Relaxed surfaces of Sc4SbS3 (P63/mmc)

Miller indices refer to the conventional cell with roughly a = 3.8 Å, c = 25.4 Å. A slab's termination, or an adsorbate's site, needn't be the most stable one. Unless it was free, the lattice is the bulk crystal's, which may come from another functional.

A (10-11) slab with N added as an adsorbate (1 N, 36 S, 12 Sb and 48 Sc atoms), relaxed in RPBE with the first 76 atoms held:
97
Lattice="7.6092 0 0 1.9023 25.7542 0 0 0 28.5159" pbc="T T F"
Sb 3.805 18.754 5.837
Sb 7.609 18.754 5.837
Sc 1.902 16.816 7.079
Sc 5.707 16.816 7.079
Sc 1.902 20.334 7.523
Sc 5.707 20.334 7.523
S 3.805 15.054 7.842
S 7.609 15.054 7.842
S 3.805 21.867 8.67
S 7.609 21.867 8.67
Sc 1.902 13.558 9.025
Sc 5.707 13.558 9.025
Sb 1.902 18.297 9.468
Sb 5.707 18.297 9.468
S 3.805 11.823 9.74
S 7.609 11.823 9.74
Sc 1.902 23.113 10.089
Sc 5.707 23.113 10.089
Sc 3.805 16.235 10.309
Sc 7.609 16.235 10.309
Sc 1.902 10.165 10.634
Sc 5.707 10.165 10.634
S 3.805 1.846 10.668
S 7.609 1.846 10.668
Sc 3.805 20.077 10.805
Sc 7.609 20.077 10.805
S 1.902 14.653 11.213
S 5.707 14.653 11.213
S 3.805 24.49 11.374
S 7.609 24.49 11.374
S 3.805 8.572 11.536
S 7.609 8.572 11.536
Sc 1.902 3.148 11.943
Sc 5.707 3.148 11.943
Sc 3.805 13.06 12.114
Sc 7.609 13.06 12.114
S 1.902 21.379 12.08
S 5.707 21.379 12.08
Sc 1.902 6.99 12.439
Sc 5.707 6.99 12.439
Sc 3.805 0.112 12.659
Sc 7.609 0.112 12.659
Sb 3.805 17.875 12.736
Sb 7.609 17.875 12.736
S 1.902 11.402 13.008
S 5.707 11.402 13.008
Sb 3.805 4.928 13.28
Sb 7.609 4.928 13.28
Sc 3.805 22.691 13.357
Sc 7.609 22.691 13.357
Sc 1.902 15.814 13.577
Sc 5.707 15.814 13.577
S 1.902 1.425 13.936
S 5.707 1.425 13.936
Sc 3.805 9.744 13.901
Sc 7.609 9.744 13.901
Sc 1.902 19.656 14.073
Sc 5.707 19.656 14.073
S 3.805 14.231 14.48
S 7.609 14.231 14.48
S 1.902 24.068 14.642
S 5.707 24.068 14.642
S 1.902 8.151 14.803
S 5.707 8.151 14.803
Sc 3.805 2.726 15.211
Sc 7.609 2.726 15.211
S 3.805 20.957 15.348
S 7.609 20.957 15.348
Sc 1.902 12.638 15.382
Sc 5.707 12.638 15.382
Sc 3.805 6.568 15.707
Sc 7.609 6.568 15.707
Sc 3.805 25.445 15.927
Sc 7.609 25.445 15.927
S 3.805 10.98 16.276
S 7.609 10.98 16.276
Sb 5.706 4.516 16.493
Sc 1.817 22.439 16.455
Sc 5.79 22.439 16.455
Sb 1.903 4.458 16.586
Sc 1.901 9.25 16.985
Sc 5.707 9.256 16.985
S 3.828 1.116 17.21
S 7.585 1.117 17.21
S 3.804 23.464 17.87
S 7.609 23.622 18.032
S 3.803 7.763 18.162
S 7.61 7.763 18.163
Sc 5.706 2.568 18.56
Sc 1.902 2.23 18.896
Sc 1.901 5.999 18.921
Sc 5.705 6.015 18.909
Sc 2.208 25.133 18.968
Sc 5.399 25.133 18.969
N 1.901 0.312 19.71
Sb 3.828 4.132 20.256
Sb 7.585 4.132 20.256

A (10-11) slab (36 S, 12 Sb and 48 Sc atoms), relaxed in RPBE with the first 76 atoms held:
96
Lattice="7.6092 0 0 1.9023 25.7542 0 0 0 28.5159" pbc="T T F"
Sb 3.805 18.754 5.837
Sb 7.609 18.754 5.837
Sc 1.902 16.816 7.079
Sc 5.707 16.816 7.079
Sc 1.902 20.334 7.523
Sc 5.707 20.334 7.523
S 3.805 15.054 7.842
S 7.609 15.054 7.842
S 3.805 21.867 8.67
S 7.609 21.867 8.67
Sc 1.902 13.558 9.025
Sc 5.707 13.558 9.025
Sb 1.902 18.297 9.468
Sb 5.707 18.297 9.468
S 3.805 11.823 9.74
S 7.609 11.823 9.74
Sc 1.902 23.113 10.089
Sc 5.707 23.113 10.089
Sc 3.805 16.235 10.309
Sc 7.609 16.235 10.309
Sc 1.902 10.165 10.634
Sc 5.707 10.165 10.634
S 3.805 1.846 10.668
S 7.609 1.846 10.668
Sc 3.805 20.077 10.805
Sc 7.609 20.077 10.805
S 1.902 14.653 11.213
S 5.707 14.653 11.213
S 3.805 24.49 11.374
S 7.609 24.49 11.374
S 3.805 8.572 11.536
S 7.609 8.572 11.536
Sc 1.902 3.148 11.943
Sc 5.707 3.148 11.943
Sc 3.805 13.06 12.114
Sc 7.609 13.06 12.114
S 1.902 21.379 12.08
S 5.707 21.379 12.08
Sc 1.902 6.99 12.439
Sc 5.707 6.99 12.439
Sc 3.805 0.112 12.659
Sc 7.609 0.112 12.659
Sb 3.805 17.875 12.736
Sb 7.609 17.875 12.736
S 1.902 11.402 13.008
S 5.707 11.402 13.008
Sb 3.805 4.928 13.28
Sb 7.609 4.928 13.28
Sc 3.805 22.691 13.357
Sc 7.609 22.691 13.357
Sc 1.902 15.814 13.577
Sc 5.707 15.814 13.577
S 1.902 1.425 13.936
S 5.707 1.425 13.936
Sc 3.805 9.744 13.901
Sc 7.609 9.744 13.901
Sc 1.902 19.656 14.073
Sc 5.707 19.656 14.073
S 3.805 14.231 14.48
S 7.609 14.231 14.48
S 1.902 24.068 14.642
S 5.707 24.068 14.642
S 1.902 8.151 14.803
S 5.707 8.151 14.803
Sc 3.805 2.726 15.211
Sc 7.609 2.726 15.211
S 3.805 20.957 15.348
S 7.609 20.957 15.348
Sc 1.902 12.638 15.382
Sc 5.707 12.638 15.382
Sc 3.805 6.568 15.707
Sc 7.609 6.568 15.707
Sc 3.805 25.445 15.927
Sc 7.609 25.445 15.927
S 3.805 10.98 16.276
S 7.609 10.98 16.276
Sc 1.9 22.424 16.449
Sc 5.707 22.424 16.449
Sb 1.902 4.494 16.518
Sb 5.707 4.494 16.517
Sc 1.902 9.249 16.987
Sc 5.706 9.249 16.987
S 3.804 1.12 17.183
S 7.609 1.12 17.184
S 3.804 23.533 17.922
S 7.608 23.534 17.926
S 3.805 7.754 18.161
S 7.608 7.755 18.162
Sc 1.901 2.457 18.603
Sc 5.705 2.454 18.607
Sc 1.903 25.017 18.791
Sc 5.702 25.017 18.791
Sc 1.902 5.996 18.91
Sc 5.704 5.993 18.909
Sb 3.804 4.101 20.214
Sb 7.609 4.102 20.214

A (10-16) slab with N added as an adsorbate (1 N, 36 S, 12 Sb and 48 Sc atoms), relaxed in RPBE with the first 58 atoms held:
97
Lattice="7.6092 0 0 0 32.2994 0 0 0 22.0402" pbc="T T F"
S 1.902 17.041 6.233
S 5.707 17.041 6.233
Sb 1.902 28.638 6.395
Sb 5.707 28.638 6.395
S 1.902 0.408 6.886
S 5.707 0.408 6.886
Sc 0 22.784 6.889
Sc 3.805 22.784 6.889
Sb 1.902 11.837 7
Sb 5.707 11.837 7
Sc 0 30.875 7.006
Sc 3.805 30.875 7.006
S 1.902 4.038 7.094
S 5.707 4.038 7.094
Sc 1.902 14.75 7.164
Sc 5.707 14.75 7.164
S 0 20.3 7.234
S 3.805 20.3 7.234
Sc 0 2.201 7.333
Sc 3.805 2.201 7.333
S 1.902 7.7 7.319
S 5.707 7.7 7.319
Sc 1.902 25.742 7.29
Sc 5.707 25.742 7.29
Sc 0 9.55 7.441
Sc 3.805 9.55 7.441
Sc 0 5.825 7.567
Sc 3.805 5.825 7.567
Sc 0 17.723 7.819
Sc 3.805 17.723 7.819
S 1.902 23.341 8.477
S 5.707 23.341 8.477
S 0 15.162 8.745
S 3.805 15.162 8.745
Sc 1.902 20.76 9.011
Sc 5.707 20.76 9.011
Sc 0 12.534 9.337
Sc 3.805 12.534 9.337
Sb 0 26.629 9.289
Sb 3.805 26.629 9.289
Sc 1.902 28.869 9.445
Sc 5.707 28.869 9.445
S 0 30.664 9.496
S 3.805 30.664 9.496
Sc 1.902 0.151 9.666
Sc 5.707 0.151 9.666
S 0 2.033 9.77
S 3.805 2.033 9.77
S 1.902 18.182 9.77
S 5.707 18.182 9.77
Sc 1.902 3.915 9.874
Sc 5.707 3.915 9.874
S 0 5.701 10.044
S 3.805 5.701 10.044
Sc 1.902 7.496 10.095
Sc 5.707 7.496 10.095
Sc 0 23.831 10.203
Sc 3.805 23.831 10.203
Sb 0.001 9.72 10.227
Sb 3.803 9.752 10.338
Sc 1.868 15.635 10.529
Sc 5.742 15.634 10.53
S 0 21.194 10.794
S 3.804 21.205 10.796
S 1.912 13.017 11.063
S 5.695 13.019 11.072
Sc 3.801 18.627 11.705
Sc 0.004 18.6 11.75
Sc 0 30.526 11.974
Sc 3.804 30.526 11.974
Sc 0 26.809 12.097
Sc 3.804 26.808 12.097
Sc 0 1.838 12.203
Sc 3.804 1.839 12.204
S 1.902 28.651 12.219
S 5.706 28.651 12.219
S 0 16.041 12.337
S 3.806 16.094 12.293
S 1.902 0.008 12.441
S 5.707 0.008 12.441
Sc 1.898 21.609 12.377
Sc 5.711 21.609 12.376
Sc 0 5.441 12.537
Sc 3.804 5.454 12.54
Sc 1.66 10.593 12.468
Sc 5.948 10.59 12.462
Sb 1.902 24.517 12.546
Sb 5.707 24.518 12.546
S 1.904 3.626 12.647
S 5.705 3.626 12.648
Sc 3.799 13.636 12.606
Sc 0.004 13.369 12.727
Sb 1.893 7.646 13.164
Sb 5.713 7.645 13.164
N 7.608 11.446 13.239
S 1.905 19.321 13.309
S 5.705 19.32 13.305

A (10-16) slab with N added as an adsorbate (1 N, 36 S, 12 Sb and 48 Sc atoms), relaxed in RPBE with the first 58 atoms held:
97
Lattice="7.6092 0 0 0 32.2994 0 0 0 22.0402" pbc="T T F"
S 1.902 17.041 6.233
S 5.707 17.041 6.233
Sb 1.902 28.638 6.395
Sb 5.707 28.638 6.395
S 1.902 0.408 6.886
S 5.707 0.408 6.886
Sc 0 22.784 6.889
Sc 3.805 22.784 6.889
Sb 1.902 11.837 7
Sb 5.707 11.837 7
Sc 0 30.875 7.006
Sc 3.805 30.875 7.006
S 1.902 4.038 7.094
S 5.707 4.038 7.094
Sc 1.902 14.75 7.164
Sc 5.707 14.75 7.164
S 0 20.3 7.234
S 3.805 20.3 7.234
Sc 0 2.201 7.333
Sc 3.805 2.201 7.333
S 1.902 7.7 7.319
S 5.707 7.7 7.319
Sc 1.902 25.742 7.29
Sc 5.707 25.742 7.29
Sc 0 9.55 7.441
Sc 3.805 9.55 7.441
Sc 0 5.825 7.567
Sc 3.805 5.825 7.567
Sc 0 17.723 7.819
Sc 3.805 17.723 7.819
S 1.902 23.341 8.477
S 5.707 23.341 8.477
S 0 15.162 8.745
S 3.805 15.162 8.745
Sc 1.902 20.76 9.011
Sc 5.707 20.76 9.011
Sc 0 12.534 9.337
Sc 3.805 12.534 9.337
Sb 0 26.629 9.289
Sb 3.805 26.629 9.289
Sc 1.902 28.869 9.445
Sc 5.707 28.869 9.445
S 0 30.664 9.496
S 3.805 30.664 9.496
Sc 1.902 0.151 9.666
Sc 5.707 0.151 9.666
S 0 2.033 9.77
S 3.805 2.033 9.77
S 1.902 18.182 9.77
S 5.707 18.182 9.77
Sc 1.902 3.915 9.874
Sc 5.707 3.915 9.874
S 0 5.701 10.044
S 3.805 5.701 10.044
Sc 1.902 7.496 10.095
Sc 5.707 7.496 10.095
Sc 0 23.831 10.203
Sc 3.805 23.831 10.203
Sb 0.065 9.743 10.276
Sb 3.74 9.743 10.276
Sc 1.902 15.663 10.498
Sc 5.707 15.539 10.576
S 3.807 21.19 10.797
S 7.607 21.19 10.797
S 1.902 13.072 10.864
S 5.707 13.019 11.259
Sc 0.008 18.601 11.747
Sc 3.797 18.601 11.747
Sc 0.001 30.535 11.974
Sc 3.804 30.535 11.974
Sc 0 26.81 12.096
Sc 3.805 26.81 12.096
Sc 3.807 1.858 12.205
Sc 7.607 1.858 12.205
Sc 5.707 10.543 12.157
S 1.902 28.656 12.22
S 5.707 28.656 12.219
S 0.02 16.033 12.313
S 3.784 16.033 12.313
S 1.902 0.023 12.44
S 5.707 0.02 12.443
Sc 1.902 21.61 12.374
Sc 5.707 21.601 12.378
Sc 0.006 5.483 12.54
Sc 3.798 5.483 12.54
Sb 1.902 24.517 12.545
Sb 5.707 24.515 12.542
S 1.902 3.65 12.649
Sc 1.902 10.761 12.555
S 5.707 3.653 12.654
Sc 0.311 13.477 12.822
Sc 3.493 13.477 12.822
Sb 5.707 7.716 13.145
Sb 1.902 7.702 13.159
S 1.902 19.321 13.317
S 5.707 19.304 13.31
N 1.902 12.544 13.635

A (10-12) slab with N added as an adsorbate (1 N, 36 S, 12 Sb and 48 Sc atoms), relaxed in RPBE with the first 72 atoms held:
97
Lattice="7.6092 0 0 0 26.3789 0 0 0 26.5982" pbc="T T F"
Sb 0 18.099 5.877
Sb 3.805 18.099 5.877
Sc 1.902 16.007 6.84
Sc 5.707 16.007 6.84
S 0 14.153 7.385
S 3.805 14.153 7.385
Sc 1.902 25.874 7.615
Sc 5.707 25.874 7.615
Sc 1.902 19.447 7.737
Sc 5.707 19.447 7.737
Sc 1.902 12.492 8.354
Sc 5.707 12.492 8.354
S 0 0.858 8.516
S 3.805 0.858 8.516
S 0 10.621 8.669
S 3.805 10.621 8.669
S 1.902 23.859 8.932
S 5.707 23.859 8.932
S 0 20.735 9.174
S 3.805 20.735 9.174
Sb 1.902 17.178 9.39
Sb 5.707 17.178 9.39
Sc 1.902 8.964 9.54
Sc 5.707 8.964 9.54
Sc 1.902 1.838 9.97
Sc 5.707 1.838 9.97
Sc 0 15.028 9.97
Sc 3.805 15.028 9.97
S 0 7.272 10.238
S 3.805 7.272 10.238
Sc 0 25.117 10.304
Sc 3.805 25.117 10.304
Sc 1.902 21.879 10.603
Sc 5.707 21.879 10.603
S 1.902 13.346 10.67
S 5.707 13.346 10.67
Sc 1.902 5.589 10.938
Sc 5.707 5.589 10.938
Sc 0 18.779 10.938
Sc 3.805 18.779 10.938
Sc 0 11.653 11.368
Sc 3.805 11.653 11.368
Sb 0 3.439 11.517
Sb 3.805 3.439 11.517
S 1.902 26.261 11.734
S 5.707 26.261 11.734
S 1.902 9.897 12.049
S 5.707 9.897 12.049
S 0 23.086 12.049
S 3.805 23.086 12.049
S 1.902 19.912 12.364
S 5.707 19.912 12.364
Sb 0 16.355 12.581
Sb 3.805 16.355 12.581
Sc 0 8.141 12.73
Sc 3.805 8.141 12.73
Sc 0 1.015 13.16
Sc 3.805 1.015 13.16
Sc 1.902 14.205 13.16
Sc 5.707 14.205 13.16
S 1.902 6.448 13.428
S 5.707 6.448 13.428
Sc 1.902 24.294 13.495
Sc 5.707 24.294 13.495
Sc 0 21.056 13.794
Sc 3.805 21.056 13.794
S 0 12.522 13.861
S 3.805 12.522 13.861
Sc 0 4.766 14.128
Sc 3.805 4.766 14.128
Sc 1.902 17.956 14.128
Sc 5.707 17.956 14.128
Sc 1.902 10.736 14.341
Sc 5.708 10.736 14.341
Sb 1.903 2.647 14.643
Sb 5.706 2.647 14.643
S 0 25.535 15.025
S 3.805 25.532 15.026
S 1.916 22.287 15.134
S 5.693 22.288 15.134
S 0 9.159 15.362
S 3.805 9.159 15.361
S 0 18.928 15.476
Sc 1.902 7.307 15.728
Sc 5.707 7.307 15.728
S 3.804 19.068 15.729
Sc 1.901 0.438 16.399
Sc 5.708 0.438 16.399
S 0 5.666 16.698
S 3.805 5.666 16.698
Sc 1.533 20.453 16.83
Sc 6.071 20.451 16.825
Sc 1.902 3.837 17.211
Sc 5.707 3.837 17.211
N 7.606 20.761 17.877
Sb 0 1.785 18.263
Sb 3.805 1.784 18.262

A (10-18) slab (30 S, 10 Sb and 40 Sc atoms), relaxed in r2SCAN+rVV10 with the first 30 atoms held:
80
Lattice="3.7539 0 0 0 36.165 0 0 0 26.9479" pbc="T T F"
Sc 1.877 10.552 11.541
Sc 0 24.212 11.642
S 0 12.338 11.829
Sb 1.877 35.075 11.968
Sc 1.877 14.113 12.107
S 0 21.648 12.107
Sc 1.877 32.196 12.107
Sc 0 1.01 12.582
Sc 0 19.092 12.582
S 1.877 29.641 12.582
Sb 0 16.213 12.721
S 1.877 2.786 12.86
Sc 1.877 27.076 13.047
Sc 0 4.571 13.148
S 1.877 6.393 13.474
S 1.877 24.475 13.474
Sc 0 8.214 13.8
Sc 1.877 21.874 13.901
S 1.877 10 14.088
Sb 0 32.737 14.227
Sc 0 11.775 14.366
S 1.877 19.31 14.366
Sc 0 29.858 14.366
Sc 1.877 16.754 14.841
S 0 27.303 14.841
Sc 1.877 34.837 14.841
Sb 1.877 13.875 14.98
S 0 0.448 15.119
Sc 0 24.738 15.306
Sc 1.877 2.233 15.407
Sb 1.877 3.577 7.196
Sc 1.877 0.659 7.751
S 1.877 34.202 8.035
Sc 0 5.676 8.122
S 1.877 7.467 8.245
Sc 1.877 31.644 8.807
Sc 0 9.168 8.873
S 1.877 11.026 8.853
S 1.877 29.045 8.924
Sc 0 12.793 9.428
S 1.877 14.68 9.476
Sb 0 1.216 9.7
Sc 1.877 26.588 9.744
S 1.877 24.026 9.816
Sc 0 34.449 9.809
Sc 0 16.483 9.968
Sb 1.877 18.765 10.149
Sc 1.877 3.348 10.199
S 0 31.943 10.384
Sc 1.877 21.591 10.507
S 0 5.104 10.599
Sc 0 29.391 10.714
Sc 1.877 6.9 10.852
S 0 8.703 11.292
S 0 26.821 11.299
S 0 22.13 15.649
S 0 4.082 15.656
Sc 1.877 5.885 16.096
Sc 0 19.559 16.234
S 0 7.681 16.349
Sc 1.877 27.359 16.441
S 0 17.007 16.564
Sc 1.877 9.438 16.749
Sb 1.877 30.185 16.799
Sc 0 32.467 16.98
Sc 0 14.501 17.139
S 1.877 24.924 17.132
Sb 0 11.569 17.248
Sc 1.877 22.362 17.204
S 1.877 34.27 17.472
Sc 0 36.157 17.519
S 1.877 19.905 18.023
S 1.877 1.759 18.095
Sc 0 3.617 18.075
Sc 1.877 17.307 18.14
S 1.877 5.318 18.703
Sc 0 7.11 18.826
S 1.877 14.749 18.913
Sc 1.877 12.126 19.197
Sb 1.877 9.209 19.752

A (10-14) slab (24 S, 8 Sb and 32 Sc atoms), relaxed in r2SCAN+rVV10:
64
Lattice="3.7539 0 0 0 28.2948 0 0 0 28.552" pbc="T T F"
S 0 1.07 7.449
Sb 0 18.81 8.692
Sc 1.877 2.01 8.843
Sc 0 27.432 9.014
Sc 1.877 16.647 9.258
S 0 14.78 9.464
S 0 25.083 9.946
S 0 11.191 9.99
Sc 1.877 13.016 10.071
S 1.877 0.007 10.376
Sb 0 3.674 10.43
S 0 7.637 10.368
Sc 1.877 9.439 10.508
Sc 1.877 5.885 10.741
Sc 1.877 19.798 10.696
Sc 0 23.009 11.36
Sc 1.877 26.013 11.537
Sc 0 0.889 11.852
Sb 1.877 17.23 11.99
Sc 0 15.032 12.126
S 0 20.61 12.377
S 1.877 13.317 12.536
Sc 0 11.547 12.679
S 1.877 23.779 12.892
Sc 0 7.851 13.034
S 1.877 9.707 12.953
S 1.877 6.048 13.248
S 0 26.913 13.171
Sc 0 4.269 13.454
Sb 1.877 2.112 13.619
Sc 0 18.415 13.79
Sc 1.877 21.443 14.049
Sc 0 24.688 14.503
Sc 1.877 27.716 14.762
Sb 0 15.724 14.933
Sc 1.877 13.567 15.098
S 0 11.788 15.304
S 1.877 19.218 15.381
Sc 1.877 9.985 15.518
S 0 8.129 15.599
S 0 22.351 15.66
Sc 1.877 6.288 15.873
S 0 4.519 16.016
S 1.877 25.52 16.175
Sc 1.877 2.803 16.426
Sb 0 0.606 16.562
Sc 1.877 16.947 16.7
Sc 0 20.118 17.015
Sc 1.877 23.122 17.192
Sc 0 11.951 17.811
Sc 0 26.333 17.856
Sc 0 8.396 18.044
Sb 1.877 14.162 18.122
S 1.877 10.199 18.184
S 0 17.829 18.176
Sc 0 4.82 18.481
S 1.877 6.645 18.562
S 1.877 21.048 18.606
S 1.877 3.055 19.088
Sc 0 1.189 19.294
Sc 1.877 18.698 19.538
Sc 0 15.826 19.709
Sb 1.877 27.32 19.86
S 1.877 16.766 21.103

A (10-16) slab (24 S, 8 Sb and 32 Sc atoms), relaxed in r2SCAN+rVV10:
64
Lattice="3.7539 0 0 0 31.8115 0 0 0 25.8378" pbc="T T F"
S 0 0.537 7.422
Sb 1.877 4.462 8.237
Sc 0 30.218 8.66
Sc 1.877 1.51 8.819
Sc 0 6.588 8.908
S 1.877 8.396 8.89
Sc 1.877 22.586 9.041
S 1.877 11.97 9.104
Sb 1.877 19.7 9.058
S 0 27.728 9.125
S 1.877 15.58 9.212
Sc 0 10.175 9.316
Sc 0 17.42 9.296
Sc 0 13.753 9.521
Sc 0 25.334 9.997
S 1.877 30.832 10.148
S 0 22.826 10.675
Sc 1.877 28.31 10.858
Sb 0 2.276 10.982
Sc 1.877 4.453 11.252
Sc 0 20.349 11.294
S 0 6.296 11.406
Sc 1.877 8.139 11.57
S 0 9.968 11.743
S 1.877 25.842 11.682
Sc 1.877 11.83 11.812
Sc 0 31.269 11.809
Sc 1.877 15.376 11.926
S 0 13.609 12.011
Sb 0 17.561 12.046
Sc 1.877 23.314 12.372
S 0 28.842 12.716
S 1.877 20.827 13.122
Sc 0 26.355 13.466
Sb 1.877 0.296 13.792
S 1.877 4.248 13.827
Sc 0 2.482 13.912
Sc 0 6.027 14.026
Sc 1.877 18.4 14.029
S 1.877 7.889 14.095
S 0 23.827 14.156
Sc 0 9.718 14.267
S 1.877 11.561 14.431
Sc 1.877 29.32 14.544
Sc 0 13.405 14.586
Sb 1.877 15.582 14.855
Sc 0 21.359 14.98
S 1.877 26.843 15.163
S 0 18.837 15.69
Sc 1.877 24.335 15.841
Sc 1.877 4.104 16.316
Sc 1.877 0.438 16.541
Sc 1.877 7.683 16.522
S 0 2.277 16.626
S 0 5.887 16.733
S 1.877 21.941 16.713
Sc 0 27.083 16.797
Sb 0 29.969 16.78
S 0 9.462 16.948
Sc 1.877 11.269 16.93
Sc 0 16.347 17.019
Sc 1.877 19.451 17.178
Sb 0 13.395 17.6
S 1.877 17.32 18.416

A (10-14) slab (24 S, 8 Sb and 32 Sc atoms), relaxed in r2SCAN+rVV10:
64
Lattice="3.7539 0 0 0 28.2948 0 0 0 27.5897" pbc="T T F"
Sc 0 18.356 7.778
Sb 0 15.648 8.222
Sc 0 24.246 8.486
Sc 1.877 13.508 8.877
S 0 11.723 9.033
S 1.877 19.116 9.171
S 0 8.199 9.512
S 0 22.088 9.491
Sc 1.877 10.006 9.641
S 1.877 25.348 9.696
Sb 0 0.729 9.949
S 0 4.685 9.91
Sc 1.877 6.491 10.033
Sc 1.877 2.925 10.237
Sc 1.877 16.777 10.326
Sc 0 19.895 10.79
Sc 1.877 23.026 11.049
Sc 0 26.275 11.197
Sb 1.877 14.197 11.556
Sc 0 12.011 11.709
S 0 17.581 11.993
S 1.877 10.308 12.111
Sc 0 8.54 12.208
S 1.877 20.768 12.411
S 1.877 6.723 12.461
Sc 0 4.916 12.598
S 0 23.983 12.614
S 1.877 3.095 12.751
Sc 0 1.28 12.912
Sb 1.877 27.417 13.061
Sc 0 15.395 13.372
Sc 1.877 18.405 13.63
Sc 0 21.749 13.959
Sc 1.877 24.759 14.218
Sb 0 12.737 14.529
Sc 1.877 10.58 14.678
S 0 8.764 14.838
Sc 1.877 6.943 14.991
S 1.877 16.171 14.976
S 0 5.136 15.128
S 0 19.386 15.179
Sc 1.877 3.319 15.381
S 0 1.551 15.479
S 1.877 22.573 15.597
Sc 1.877 28.143 15.88
Sb 0 25.957 16.034
Sc 1.877 13.879 16.393
Sc 0 17.128 16.541
Sc 1.877 20.259 16.8
Sc 0 23.377 17.264
Sc 0 8.935 17.353
Sc 0 5.368 17.557
Sb 1.877 11.13 17.641
S 1.877 7.174 17.68
Sc 0 1.854 17.949
S 0 14.806 17.894
S 1.877 3.66 18.078
S 1.877 18.066 18.098
S 0 21.038 18.419
S 1.877 0.136 18.557
Sc 0 26.646 18.713
Sc 1.877 15.908 19.104
Sb 1.877 24.506 19.368
Sc 1.877 21.798 19.811

A (10-11) slab (24 S, 8 Sb and 32 Sc atoms), relaxed in r2SCAN+rVV10 with the first 41 atoms held:
64
Lattice="3.7539 0 0 1.877 25.3388 0 0 0 31.5581" pbc="T T F"
Sc 1.877 10 11.825
S 3.754 1.811 11.858
Sc 3.754 19.742 11.993
S 1.877 14.411 12.396
S 3.754 24.088 12.555
S 3.754 8.425 12.714
Sc 1.877 3.094 13.117
Sc 3.754 12.836 13.285
S 1.877 21.025 13.251
Sc 1.877 6.864 13.605
Sc 3.754 0.097 13.822
Sb 3.754 17.579 13.898
S 1.877 11.21 14.167
Sb 3.754 4.84 14.436
Sc 3.754 22.322 14.512
Sc 1.877 15.555 14.729
Sc 3.754 9.583 15.049
S 1.877 1.394 15.083
Sc 1.877 19.325 15.217
S 3.754 13.994 15.62
S 1.877 23.67 15.779
S 1.877 8.008 15.938
Sc 3.754 2.677 16.341
Sc 1.877 12.419 16.509
S 3.754 20.608 16.476
Sc 3.754 6.447 16.829
Sc 3.754 25.019 17.046
Sb 1.877 17.162 17.122
S 3.754 10.792 17.391
Sb 1.877 4.423 17.66
Sc 1.877 21.905 17.736
Sc 3.754 15.138 17.953
S 3.754 0.977 18.307
Sc 1.877 9.166 18.273
Sc 3.754 18.908 18.441
S 1.877 13.577 18.844
S 3.754 23.253 19.003
S 3.754 7.591 19.162
Sc 1.877 2.26 19.565
Sc 3.754 12.002 19.733
S 1.877 20.191 19.7
Sb 3.754 18.435 7.147
Sc 1.877 16.534 8.333
Sc 1.877 19.977 8.779
S 3.754 14.796 9.096
S 3.754 21.468 9.958
Sc 1.877 13.282 10.22
Sb 1.877 17.971 10.728
S 3.754 11.527 10.811
Sc 1.877 22.67 11.442
Sc 3.754 15.927 11.521
Sc 1.877 6.055 20.054
Sc 1.877 24.609 20.292
S 1.877 10.478 20.75
Sc 3.754 21.621 20.807
Sb 3.754 4.006 20.881
Sc 3.754 8.724 21.338
S 1.877 0.674 21.527
S 1.877 22.745 22.243
S 1.877 7.211 22.464
Sc 3.754 1.965 22.93
Sc 3.754 24.189 23.157
Sc 3.754 5.475 23.254
Sb 1.877 3.603 24.482

A (10-17) slab (30 S, 10 Sb and 40 Sc atoms), relaxed in r2SCAN+rVV10 with the first 28 atoms held:
80
Lattice="3.7539 0 0 1.877 33.9024 0 0 0 26.7479" pbc="T T F"
Sc 1.877 15.517 11.268
S 3.754 17.318 11.437
Sc 1.877 19.108 11.596
Sc 3.754 24.108 11.738
Sc 1.877 32.105 11.67
Sb 3.754 21.244 12.069
S 1.877 29.538 12.269
Sb 1.877 3.929 12.47
Sc 1.877 1.066 12.801
Sc 3.754 6.065 12.943
Sc 1.877 26.971 12.869
S 1.877 7.856 13.102
Sc 3.754 9.656 13.271
S 3.754 32.45 13.445
S 1.877 11.496 13.474
S 1.877 24.443 13.504
Sc 3.754 13.335 13.678
S 1.877 15.135 13.847
Sc 3.754 16.926 14.006
Sc 1.877 21.925 14.148
Sc 3.754 29.922 14.08
Sb 1.877 19.062 14.478
S 3.754 27.356 14.679
Sb 3.754 1.747 14.88
Sc 1.877 32.786 15.211
Sc 3.754 24.789 15.279
Sc 1.877 3.883 15.352
S 3.754 5.674 15.512
Sb 1.877 8.342 7.381
S 1.877 33.563 7.494
Sc 1.877 5.511 8.129
Sc 3.754 10.477 8.187
S 1.877 12.26 8.185
Sc 1.877 31.285 8.445
S 1.877 2.967 8.591
S 1.877 15.829 8.555
S 1.877 28.754 8.646
Sc 3.754 13.989 8.704
S 1.877 19.497 8.935
Sc 3.754 17.619 9.012
Sc 1.877 0.337 9.068
Sc 3.754 21.319 9.304
Sb 1.877 23.586 9.345
Sc 1.877 26.404 9.546
S 3.754 31.693 9.975
Sb 3.754 6.147 10.056
Sc 3.754 3.244 10.346
Sc 1.877 8.295 10.4
Sc 3.754 29.096 10.435
S 3.754 10.052 10.696
Sc 1.877 11.849 10.826
S 3.754 0.736 10.974
S 3.754 13.668 11.147
S 3.754 26.617 11.159
Sc 1.877 7.439 15.743
S 3.754 9.311 15.811
S 1.877 30.258 15.793
S 3.754 22.258 15.925
Sc 1.877 11.138 16.13
S 3.754 12.943 16.255
Sc 1.877 14.711 16.542
Sc 1.877 27.75 16.516
Sc 3.754 19.767 16.599
Sb 3.754 16.863 16.896
S 1.877 25.205 16.979
Sc 3.754 30.46 17.403
Sc 3.754 1.657 17.644
Sb 3.754 33.289 17.606
Sc 1.877 22.674 17.652
Sc 3.754 5.364 17.941
S 1.877 3.481 18.013
Sc 3.754 9.005 18.26
S 3.754 28.078 18.284
S 1.877 7.154 18.427
S 1.877 20.095 18.356
Sc 3.754 25.545 18.551
S 1.877 10.74 18.769
Sc 3.754 12.529 18.765
Sc 1.877 17.524 18.814
Sb 1.877 14.674 19.559
